Crystal record: AgVI4 (C2)

This crystal was derived from AgFeI4 (I-4; itself a constructed crystal) by replacing Fe by Ni, then replacing Ni by V.

Method
Structure relaxed by PBEsol in the program VASP. Also run on that structure: the hybrid HSE06 (VASP). Relaxed separately: the machine-learned potential MACE-MPA-0.

Computing times, on virtual CPUs of a shared AMD EPYC server
Method | k-points | One run
PBEsol (VASP) | 5×5×4 | not given
r2SCAN (VASP) | 5×5×4 | not given
HSE06 (VASP) | 3×3×2 | not given
MACE-MPA-0 | n/a | under 1 s on 1 CPU
PBEsol+DMFT (w2dynamics) | 6×6×6 | 18 min on 8 CPUs
One run is the wall time to compute the 12-atom cell from scratch, at fixed geometry with those k-points, plus any analysis of its bands, orbitals and charges, which differs between methods. DMFT's k-points and times are for primitive cells, which can have fewer atoms, and one run covers its bands and all the iterations of its loop.

To within 0.02 Å, the relaxed crystal has the higher symmetry I-4. In a test of crystals so near a higher symmetry, about one in twenty had stopped over 1 meV per atom short of its minimum. Spin-orbit coupling is left out of the properties listed below, though the crystal holds I. The formation energy's elemental references include the I2 molecule. Bulk AgVI4 was computed with one antiparallel order, which can lower its symmetry. At its relaxed geometry under PBEsol, the parallel order ends within 15 meV per magnetic atom, so the true order is left open.

Structure
The crystal is monoclinic (C2). Its 12-atom cell in fractional coordinates:
a, b, c = 7.296, 7.296, 8.842 Å; α, β, γ = 90.07°, 89.93°, 74.57°
V 0.5002 0.0002 0.75
V 0.0002 0.5002 0.25
Ag 0.9998 0.9998 0
Ag 0.4998 0.4998 0.5
I 0.3938 0.8625 0.9912
I 0.8636 0.8801 0.7343
I 0.3625 0.8938 0.5088
I 0.3801 0.3636 0.7657
I 0.8938 0.3625 0.4912
I 0.3636 0.3801 0.2343
I 0.8625 0.3938 0.0088
I 0.8801 0.8636 0.2657

Properties
Property | Method and value
Band gap (eV) | PBEsol gives 0.58, HSE06 gives 2.47
Formation energy (eV/atom) | PBEsol gives −0.475, MACE-MPA-0 gives −0.516
Volume per atom (Å³) | PBEsol gives 37.81, MACE-MPA-0 gives 44.63
Bulk modulus (GPa) | MACE-MPA-0 gives 4

In PBEsol the gap is nearly direct; the valence edge is mainly V d; the conduction edge is mainly V d. Dynamical mean-field theory (PBEsol+DMFT in w2dynamics; U = 5.8 eV and J = 0.64 eV on V d; a static U of 3 eV on I p) describes the paramagnet at 600 K. Such results depend on U and J, and a gap is typically 0.6 eV off. The paramagnet is an insulator, whose states are 68% V d just below the gap and 73% just above. It has a gap of about 1.0 eV and unscreened d moments of up to 2.1 μB.

Stability
At 0 K, MACE-MPA-0 finds no imaginary vibration in a supercell of 48 atoms.